Relaxed structures from a DFT study of these cases:
- the etch reaction 1/2 Al2O3(s) + 3 Hhfac(g) → Al(hfac)3(g) + 1.5 H2O(g) of bulk Al2O3 (R-3c)
- a top Al atom (originally bonded to 3 O) carrying 2 hfac (the surface has 2 H on its O atoms) on bare α-Al2O3(0001)
- a top Al atom (originally bonded to 3 O) carrying 3 hfac (the surface has 3 H on its O atoms) on bare α-Al2O3(0001)
- the reaction Al* + 3 Hhfac(g) → Al vacancy holding 3 H + Al(hfac)3(g) at a top Al atom (originally bonded to 3 O) on bare α-Al2O3(0001)
- the reaction Al(hfac)3* + 3 H* (on O) → Al vacancy holding 3 H + Al(hfac)3(g) at a top Al atom (originally bonded to 3 O) on bare α-Al2O3(0001)
- the reaction Al(hfac)2* + Hhfac(g) → Al(hfac)3* + H* (on O) at a top Al atom (originally bonded to 3 O) on bare α-Al2O3(0001)

They can include metastable forms and reference structures, such as a clean host or a free molecule. Learned potentials proposed many of the starting structures, and made any amorphous part.

A slab (Al56C15F18H6O90), relaxed in r2SCAN+rVV10 with the first 35 atoms held:
185
Lattice="12.5758 0 0 -6.2879 10.891 0 0 0 27.5" pbc="T T F"
Al 0.001 0 6
Al 8.085 1.556 6
Al 3.594 3.112 6
Al -0.897 4.668 6
Al 7.187 6.224 6
Al 2.696 7.78 6
Al -1.796 9.335 6
O 11.002 0.59 6.137
O 1.299 1.069 6.137
O 3.871 1.453 6.137
O 6.511 2.146 6.137
O 9.383 2.625 6.137
O -0.621 3.009 6.137
O 2.019 3.702 6.137
O 4.892 4.181 6.137
O 7.464 4.565 6.137
O -2.472 5.258 6.137
O 0.401 5.737 6.137
O 2.972 6.121 6.137
O 5.612 6.814 6.137
O -4.091 7.293 6.137
O -1.519 7.677 6.137
O 1.121 8.369 6.137
O 3.994 8.848 6.137
O 6.565 9.233 6.137
O -3.37 9.925 6.137
O -0.498 10.404 6.137
O 2.074 10.789 6.137
Al 5.391 1.038 7.002
Al 0.899 2.594 7.002
Al 8.984 4.149 7.002
Al 4.492 5.705 7.002
Al 0.001 7.261 7.002
Al -4.491 8.817 7.002
Al 3.594 10.373 7.002
Al 2.701 0.516 7.275
Al 10.772 2.076 7.282
Al 6.292 3.626 7.285
Al 1.801 5.192 7.283
Al -2.695 6.744 7.284
Al 5.388 8.296 7.279
Al 0.9 9.854 7.289
O 4.269 0.069 8.279
O 6.792 0.56 8.278
O 9.595 0.932 8.272
O -0.208 1.622 8.271
O 2.302 2.128 8.281
O 5.114 2.495 8.275
O 7.882 3.174 8.281
O 10.406 3.666 8.3
O 0.613 4.047 8.287
O 3.369 4.713 8.303
O 5.885 5.218 8.282
O 8.7 5.596 8.285
O -1.115 6.294 8.287
O 1.402 6.779 8.286
O 4.2 7.147 8.274
O 6.961 7.845 8.278
O -3.092 8.349 8.278
O -0.293 8.707 8.289
O 2.481 9.396 8.272
O 4.991 9.89 8.266
O -4.783 10.282 8.28
Al 6.262 10.883 9.145
Al 8.093 1.551 9.179
Al 3.625 3.099 9.187
Al -0.882 4.688 9.182
Al 7.173 6.212 9.175
Al 2.696 7.783 9.174
Al -1.798 9.354 9.18
Al 0.899 2.591 9.501
Al 5.428 1.029 9.614
Al 8.977 4.117 9.62
Al 4.487 5.702 9.585
Al 0.012 7.287 9.619
Al -4.51 8.83 9.588
Al 3.576 10.369 9.602
O 11.177 0.489 10.433
O 3.893 1.692 10.428
O 8.284 7.195 10.409
O 8.359 0.104 10.468
O 1.132 1 10.482
O 6.713 2.054 10.456
O 9.21 2.51 10.483
O -0.536 3.183 10.545
O 4.697 4.084 10.515
O 7.484 4.786 10.487
O -2.255 5.132 10.456
O 0.179 5.665 10.495
O 2.987 6.314 10.48
O 5.78 6.684 10.479
O -1.561 7.886 10.5
O 1.312 8.283 10.464
O 3.817 8.741 10.455
O 6.578 9.479 10.467
O -3.214 9.79 10.485
O -0.693 10.278 10.455
O 2.106 3.547 10.566
Al -2.752 6.705 11.195
Al 2.781 0.535 11.344
Al 5.406 8.291 11.448
Al 10.747 2.072 11.514
Al 6.312 3.611 11.476
Al 1.782 5.231 11.513
Al 0.877 9.866 11.495
Al 12.51 0.007 11.691
Al 2.704 7.816 11.746
Al 8.094 1.53 11.759
Al 3.637 3.068 11.84
Al -0.921 4.763 11.816
Al 7.261 6.192 11.793
Al -1.829 9.317 11.812
Al 0.886 2.659 12.154
O 4.073 0.002 12.522
O 6.81 7.771 12.547
O 6.941 0.464 12.608
O 9.612 1.108 12.634
O -0.366 1.533 12.564
O 2.421 1.951 12.571
O 7.755 3.114 12.577
O -2.026 3.597 12.621
O 0.596 4.294 12.625
O 3.203 4.622 12.638
O 8.858 5.922 12.579
O 1.584 6.706 12.573
O 4.228 7.374 12.615
O -0.29 8.914 12.636
O 5.164 9.779 12.582
O 5.157 2.617 12.666
H 9.616 3.86 12.696
O 6.095 5.112 12.652
Al 4.503 5.706 12.676
O 2.311 9.321 12.652
O -4.765 10.467 12.662
O -1.285 6.349 12.762
O -3.012 8.305 12.87
Al 3.615 10.364 12.992
Al 5.374 0.95 13.142
Al 0.134 7.349 13.188
H 1.667 0.275 13.328
Al -4.658 8.783 13.358
H 7.487 3.132 13.496
Al -2.744 6.724 13.847
O 5.218 0.314 14.845
O 8.185 7.233 14.8
O 6.965 9.549 14.837
F 7.628 4.536 14.989
O -2.278 5.391 15.042
O 0.349 7.029 14.967
F 4.163 10.42 14.99
F 9.529 2.848 15.223
O -1.994 8.221 15.229
F 2.99 6.528 15.281
F -0.989 2.231 15.442
C -1.392 4.576 15.389
C 7.164 6.794 15.422
C 6.049 8.915 15.421
C 0.7 5.932 15.501
C -0.026 4.768 15.638
C 6.037 7.552 15.695
C 10.688 3.163 15.772
F 6.842 2.059 15.859
C 7.204 5.352 15.942
C -0.513 10.834 15.907
H 0.504 3.915 16.033
C 4.898 9.765 15.997
F 8.102 0.308 16.068
C 2.101 5.987 16.13
H 5.204 7.106 16.208
F 5.986 4.95 16.332
C 6.917 0.845 16.414
C -1.649 8.631 16.354
F 2.568 4.795 16.506
F 4.011 9.049 16.662
C -0.835 9.733 16.687
F 5.365 10.726 16.767
F 8.029 5.25 16.991
F 10.532 3.118 17.118
F 2.059 6.78 17.218
F -1.735 6.544 17.519
F -3.512 7.795 17.528
C -2.166 7.813 17.564
F 6.913 0.995 17.744
H -0.436 9.738 17.691
F -1.806 8.315 18.751

A slab (Al56C15F18H6O90), relaxed in r2SCAN+rVV10 with the first 35 atoms held:
185
Lattice="12.5758 0 0 -6.2879 10.891 0 0 0 27.5" pbc="T T F"
Al 0.001 0 6
Al 8.085 1.556 6
Al 3.594 3.112 6
Al -0.897 4.668 6
Al 7.187 6.224 6
Al 2.696 7.78 6
Al -1.796 9.335 6
O 11.002 0.59 6.137
O 1.299 1.069 6.137
O 3.871 1.453 6.137
O 6.511 2.146 6.137
O 9.383 2.625 6.137
O -0.621 3.009 6.137
O 2.019 3.702 6.137
O 4.892 4.181 6.137
O 7.464 4.565 6.137
O -2.472 5.258 6.137
O 0.401 5.737 6.137
O 2.972 6.121 6.137
O 5.612 6.814 6.137
O -4.091 7.293 6.137
O -1.519 7.677 6.137
O 1.121 8.369 6.137
O 3.994 8.848 6.137
O 6.565 9.233 6.137
O -3.37 9.925 6.137
O -0.498 10.404 6.137
O 2.074 10.789 6.137
Al 5.391 1.038 7.002
Al 0.899 2.594 7.002
Al 8.984 4.149 7.002
Al 4.492 5.705 7.002
Al 0.001 7.261 7.002
Al -4.491 8.817 7.002
Al 3.594 10.373 7.002
Al 2.694 0.523 7.284
Al 10.787 2.073 7.282
Al 6.282 3.627 7.277
Al 1.799 5.185 7.284
Al -2.692 6.745 7.281
Al 5.389 8.302 7.278
Al 0.9 9.847 7.285
O 4.277 0.065 8.282
O 6.787 0.562 8.283
O 9.597 0.939 8.277
O -0.222 1.626 8.271
O 2.297 2.121 8.267
O 5.113 2.489 8.291
O 7.874 3.171 8.286
O 10.372 3.669 8.297
O 0.611 4.053 8.281
O 3.38 4.735 8.265
O 5.901 5.218 8.275
O 8.697 5.592 8.29
O -1.119 6.287 8.291
O 1.398 6.782 8.284
O 4.209 7.157 8.277
O 6.974 7.842 8.269
O -3.087 8.334 8.282
O -0.287 8.708 8.283
O 2.489 9.393 8.274
O 4.995 9.901 8.273
O -4.771 10.265 8.271
Al 8.089 1.543 9.121
Al 7.177 6.229 9.131
Al 0.011 0.011 9.162
Al 3.568 3.112 9.171
Al -0.884 4.665 9.169
Al 2.695 7.777 9.181
Al -1.796 9.346 9.169
Al 5.379 1.026 9.617
Al 0.894 2.607 9.63
Al 8.993 4.12 9.607
Al 4.469 5.726 9.58
Al 0.031 7.265 9.608
Al -4.501 8.84 9.599
Al 3.621 10.345 9.592
O 8.367 0.063 10.428
O 1.11 0.968 10.422
O 4.676 4.093 10.427
O 5.821 6.677 10.447
O 8.313 7.16 10.442
O 6.555 9.442 10.435
O 11.166 0.493 10.466
O 3.874 1.679 10.457
O 6.744 2.065 10.495
O 9.174 2.516 10.542
O -0.652 3.247 10.46
O 2.201 3.61 10.466
O 7.506 4.729 10.514
O -2.287 5.145 10.491
O 0.184 5.655 10.507
O 2.98 6.329 10.464
O -1.518 7.895 10.478
O 1.317 8.267 10.467
O 3.835 8.729 10.475
O -3.179 9.775 10.483
O -0.67 10.289 10.464
Al -2.676 6.75 11.219
Al 6.169 3.651 11.282
Al 2.688 0.549 11.468
Al 10.804 2.08 11.459
Al 1.806 5.161 11.512
Al 5.425 8.3 11.452
Al 0.886 9.807 11.489
Al 8.148 1.384 11.636
Al 0.006 0.069 11.73
Al 7.207 6.201 11.704
Al 3.583 3.071 11.791
Al -0.866 4.684 11.766
Al 2.742 7.756 11.758
Al -1.81 9.348 11.771
O -4.759 10.493 12.515
O 6.977 0.498 12.604
O -0.386 1.606 12.583
O 2.437 2.015 12.608
O 5.225 2.649 12.573
O 10.434 3.636 12.597
O 0.603 4.241 12.636
O 3.256 4.625 12.634
H 9.148 4.845 12.621
O 6.15 5.039 12.564
O 8.827 5.782 12.646
O 1.593 6.667 12.584
O 4.28 7.301 12.625
O 6.845 7.727 12.562
O -0.291 8.89 12.622
O 2.337 9.306 12.625
O 5.202 9.796 12.611
O -2.191 10.879 12.563
O 9.592 1.134 12.655
O -1.34 6.32 12.734
O -3.04 8.177 12.771
Al 4.574 5.646 12.955
Al 3.633 10.36 12.993
Al 5.393 0.987 13.108
Al 0.116 7.301 13.136
Al -4.632 8.927 13.125
Al 0.917 2.612 13.258
H 10.591 3.304 13.487
Al -2.748 6.753 13.946
O -5.247 9.463 14.823
O 5.289 0.394 14.852
O 8.089 6.851 14.903
O 0.189 7.097 14.931
O 0.83 2.735 14.993
F 5.073 5.176 14.952
O -2.266 5.357 15.044
F 3.982 9.96 14.987
F 7.108 4.303 15.068
O -2.179 8.176 15.188
C 6.899 6.694 15.256
C 6.246 9.015 15.285
F 10.122 2.674 15.442
F 2.788 6.858 15.429
H 1.104 1.978 15.51
F 4.104 2.668 15.464
C 6.371 5.272 15.536
C 5.945 7.685 15.499
F 11.907 0.403 15.558
C 5.204 10.069 15.727
C 4.52 0.373 15.841
C -1.47 4.789 15.835
C 0.536 6.229 15.78
H 4.969 7.408 15.866
C -2.439 8.814 16.234
C -0.192 5.151 16.25
C 4.213 1.766 16.437
C 10.487 3.51 16.431
C 1.924 6.484 16.385
C -2.305 10.179 16.532
F 6.154 5.081 16.831
H 0.304 4.477 16.928
F 2.436 5.425 17.013
F 4.82 9.878 16.981
F 9.371 3.837 17.107
F 3.087 1.796 17.165
F 5.226 2.143 17.241
F -1.286 2.853 17.263
F -3.007 6.721 17.269
F 1.847 7.495 17.27
C -3.074 8.042 17.426
H -2.764 10.454 17.472
F -4.372 8.373 17.577
F -2.45 8.343 18.575
